Relaxed crystal structures

Y2NpS3 (I4/mmm), relaxed in r2SCAN:
{"group": "I4/mmm", "cell": {"a": 3.929, "c": 16.742}, "sites": [["Y", "4e", 0, 0, 0.3394], ["Np", "2a", 0, 0, 0], ["S", "2b", 0, 0, 0.5], ["S", "4e", 0, 0, 0.1718]]}

CeTh2S3 (P-3m1), relaxed in r2SCAN:
{"group": "P-3m1", "cell": {"a": 4.075, "c": 9.877}, "sites": [["Ce", "1a", 0, 0, 0], ["Th", "2d", "1/3", "2/3", 0.3359], ["S", "1b", 0, 0, 0.5], ["S", "2d", "1/3", "2/3", 0.8312]]}

LiTh2S3 (P-3m1), relaxed in r2SCAN:
{"group": "P-3m1", "cell": {"a": 4.004, "c": 9.675}, "sites": [["Li", "1a", 0, 0, 0], ["Th", "2d", "1/3", "2/3", 0.3333], ["S", "1b", 0, 0, 0.5], ["S", "2d", "1/3", "2/3", 0.8429]]}

Na2US3 (C2/m), relaxed in r2SCAN:
{"group": "C2/m", "cell": {"a": 6.991, "b": 12.101, "c": 6.979, "beta": 109.66}, "sites": [["Na", "2a", 0, 0, 0], ["Na", "2d", 0, 0.5, 0.5], ["Na", "4g", 0, 0.3401, 0], ["U", "4h", 0, 0.1673, 0.5], ["S", "4i", 0.2219, 0, 0.7308], ["S", "8j", 0.2449, 0.1779, 0.2708]]}

NaEu2S3 (Immm), relaxed in r2SCAN:
{"group": "Immm", "cell": {"a": 4.124, "b": 5.753, "c": 12.326}, "sites": [["Na", "2a", 0, 0, 0], ["Eu", "4i", 0, 0, 0.336], ["S", "2d", 0.5, 0, 0.5], ["S", "4j", 0.5, 0, 0.1767]]}
